Relaxed structures: Fm-3m Na2S(111) on F-43m InP(111)A

3 cells of Na2S(111) on 4 of InP(111)A, with [11-2] along [10-1]; the film is strained by +5.0% and +5.0% in the plane and −2.8% along its normal. The learned potential PET-MAD placed the film on the substrate, for up to three pairs of terminations. DFT then relaxed up to 6 Å on each side of the interface, with the rest of the substrate held and the rest of the film rigid, and the same atoms of each slab alone.

The interface (28 In, 30 Na, 28 P and 15 S atoms), relaxed in r2SCAN+rVV10:
101
Lattice="8.3241 0 0 4.162 7.2089 0 0 0 53.76" pbc="T T F"
In 2.091 1.188 6.883
P 10.403 6.006 7.962
P 4.054 2.339 8.178
P 8.445 2.329 8.17
P 6.247 6.134 8.182
In 6.249 3.601 8.694
In 10.407 3.769 9.105
In 8.472 7.128 9.109
In 12.339 7.119 9.105
P 6.243 3.603 11.389
P 2.084 3.61 11.635
P 4.159 7.205 11.633
P 8.328 7.207 11.635
In 2.081 1.202 12.402
In 6.243 1.202 12.402
In 4.162 4.806 12.402
In 8.324 4.806 12.402
P 2.081 1.202 14.951
P 6.243 1.202 14.951
P 4.162 4.806 14.951
P 8.324 4.806 14.951
In 4.162 2.403 15.801
In 8.324 2.403 15.801
In 6.243 6.007 15.801
In 10.405 6.007 15.801
P 4.162 2.403 18.349
P 8.324 2.403 18.349
P 6.243 6.007 18.349
P 10.405 6.007 18.349
In 0 0 19.199
In 4.162 0 19.199
In 2.081 3.604 19.199
In 6.243 3.604 19.199
P 0 0 21.748
P 4.162 0 21.748
P 2.081 3.604 21.748
P 6.243 3.604 21.748
In 2.081 1.202 22.597
In 6.243 1.202 22.597
In 4.162 4.806 22.597
In 8.324 4.806 22.597
P 2.127 1.084 25.145
P 6.322 1.31 25.145
P 4.034 4.834 25.143
P 8.329 4.807 25.148
In 4.157 2.413 25.887
In 8.481 2.417 26.034
In 6.177 5.863 26.028
In 10.315 6.146 26.035
P 4.151 2.42 28.483
P 8.779 2.287 28.577
P 5.915 5.669 28.573
P 10.286 6.473 28.578
In 6.529 3.235 29.026
In 10.568 4.052 29.031
In 7.86 7.155 29.017
Na 4.173 7.207 30.061
Na 8.313 4.823 31.084
Na 4.152 2.416 31.311
S 2.988 0.03 31.73
S 6.801 2.607 31.732
S 2.667 4.616 31.732
Na 9.561 2.229 32.428
Na 5.448 5.033 32.433
Na 9.936 7.199 32.427
Na 2.848 0.022 34.453
Na 6.88 2.491 34.455
Na 11.05 4.748 34.455
S 5.58 0.016 35.262
S 9.678 2.386 35.263
S 5.52 4.86 35.264
Na 8.313 0.018 36.131
Na 4.151 2.421 36.131
Na 8.313 4.824 36.131
Na 5.538 0.017 38.022
Na 9.7 2.42 38.022
Na 5.538 4.823 38.022
S 8.314 0.019 38.894
S 4.152 2.421 38.894
S 8.314 4.824 38.894
Na 2.764 0.018 39.765
Na 6.926 2.421 39.765
Na 11.088 4.824 39.765
Na 8.313 0.017 41.657
Na 4.151 2.42 41.657
Na 8.313 4.823 41.657
S 2.765 0.019 42.528
S 6.927 2.421 42.528
S 11.089 4.824 42.528
Na 5.535 0.016 43.396
Na 9.697 2.419 43.396
Na 5.535 4.822 43.396
Na 2.767 0.019 45.271
Na 6.929 2.422 45.271
Na 11.091 4.825 45.271
S 5.542 0.019 46.175
S 9.704 2.422 46.175
S 5.542 4.825 46.175
Na 8.315 0.018 46.912
Na 4.153 2.421 46.912
Na 8.315 4.824 46.912

The strained slab of Fm-3m Na2S(111) alone (30 Na and 15 S atoms), relaxed in r2SCAN+rVV10:
45
Lattice="8.3241 0 0 4.162 7.2089 0 0 0 30.24" pbc="T T F"
Na 8.312 0.023 7.109
Na 4.15 2.426 7.109
Na 8.312 4.829 7.109
S 2.765 0.021 7.844
S 6.927 2.424 7.844
S 11.089 4.827 7.844
Na 5.539 0.021 8.752
Na 9.701 2.424 8.752
Na 5.539 4.827 8.752
Na 2.762 0.022 10.622
Na 6.924 2.425 10.622
Na 11.086 4.828 10.622
S 5.537 0.023 11.494
S 9.699 2.426 11.494
S 5.537 4.829 11.494
Na 8.312 0.023 12.35
Na 4.15 2.426 12.35
Na 8.312 4.829 12.35
Na 5.537 0.022 14.241
Na 9.699 2.425 14.241
Na 5.537 4.828 14.241
S 8.313 0.023 15.113
S 4.151 2.426 15.113
S 8.313 4.829 15.113
Na 2.763 0.023 15.984
Na 6.925 2.426 15.984
Na 11.087 4.829 15.984
Na 8.312 0.022 17.876
Na 4.15 2.425 17.876
Na 8.312 4.828 17.876
S 2.764 0.023 18.747
S 6.926 2.426 18.747
S 11.088 4.829 18.747
Na 5.533 0.021 19.615
Na 9.695 2.424 19.615
Na 5.534 4.827 19.615
Na 2.766 0.024 21.49
Na 6.928 2.427 21.49
Na 11.09 4.83 21.49
S 5.541 0.024 22.394
S 9.703 2.427 22.394
S 5.541 4.83 22.394
Na 8.314 0.023 23.131
Na 4.152 2.426 23.131
Na 8.314 4.829 23.131

The interface (28 In, 30 Na, 28 P and 15 S atoms), relaxed in r2SCAN+rVV10:
101
Lattice="8.3241 0 0 4.162 7.2089 0 0 0 53.76" pbc="T T F"
P 4.209 2.432 6.662
P 8.28 2.431 6.659
P 6.242 5.951 6.659
In 6.245 3.604 7.735
In 0.385 0.223 7.76
In 3.786 0.215 7.753
In 2.081 3.165 7.759
P 6.245 3.603 10.296
P 10.407 3.626 10.269
P 8.344 7.197 10.268
P 12.468 7.197 10.27
In 2.082 1.201 11.135
In 6.243 1.217 11.12
In 4.178 4.798 11.12
In 8.311 4.798 11.12
P 2.081 1.202 13.676
P 6.243 1.202 13.676
P 4.162 4.806 13.676
P 8.324 4.806 13.676
In 4.162 2.403 14.525
In 8.324 2.403 14.525
In 6.243 6.007 14.525
In 10.405 6.007 14.525
P 4.162 2.403 17.074
P 8.324 2.403 17.074
P 6.243 6.007 17.074
P 10.405 6.007 17.074
In 0 0 17.924
In 4.162 0 17.924
In 2.081 3.604 17.924
In 6.243 3.604 17.924
P 0 0 20.472
P 4.162 0 20.472
P 2.081 3.604 20.472
P 6.243 3.604 20.472
In 2.081 1.202 21.322
In 6.243 1.202 21.322
In 4.162 4.806 21.322
In 8.324 4.806 21.322
P 2.081 1.202 23.87
P 6.243 1.202 23.87
P 4.162 4.806 23.87
P 8.324 4.806 23.87
In 8.331 2.404 24.587
In 4.157 2.405 24.726
In 10.411 6.007 24.702
In 6.228 5.999 24.869
P 8.387 2.546 27.093
P 4.143 2.203 27.298
P 10.35 6.154 27.258
P 6.215 5.99 27.494
In 2.216 3.718 27.592
In 8.27 0.205 28.037
In 6.195 3.452 28.1
In 8.352 7.116 28.723
P 7.324 2.013 30.047
Na 8.029 4.682 30.716
Na 3.34 1.726 31.017
Na 11.875 6.434 31.102
S 6.197 1.645 31.898
S 10.558 4.181 31.863
S 6.218 6.561 31.979
Na 9.037 1.86 32.643
Na 4.991 4.184 32.729
Na 8.982 6.508 32.773
Na 10.508 4.168 34.622
Na 6.339 1.764 34.738
Na 6.26 6.604 34.677
S 9.069 1.798 35.498
S 4.936 4.142 35.518
S 9.098 6.595 35.511
Na 3.537 1.775 36.382
Na 7.699 4.178 36.382
Na 11.861 6.581 36.382
Na 9.086 1.774 38.274
Na 4.924 4.177 38.274
Na 9.086 6.58 38.274
S 3.538 1.775 39.145
S 7.7 4.178 39.145
S 11.863 6.581 39.145
Na 6.312 1.775 40.017
Na 10.474 4.178 40.017
Na 6.312 6.581 40.017
Na 3.537 1.774 41.908
Na 7.699 4.177 41.908
Na 11.861 6.58 41.908
S 6.313 1.775 42.78
S 10.475 4.178 42.78
S 6.313 6.581 42.78
Na 9.083 1.773 43.647
Na 4.921 4.176 43.647
Na 9.083 6.579 43.647
Na 6.315 1.776 45.522
Na 10.477 4.179 45.522
Na 6.315 6.582 45.522
S 9.09 1.776 46.426
S 4.928 4.179 46.426
S 9.09 6.582 46.426
Na 3.539 1.775 47.163
Na 7.701 4.178 47.163
Na 11.863 6.581 47.163
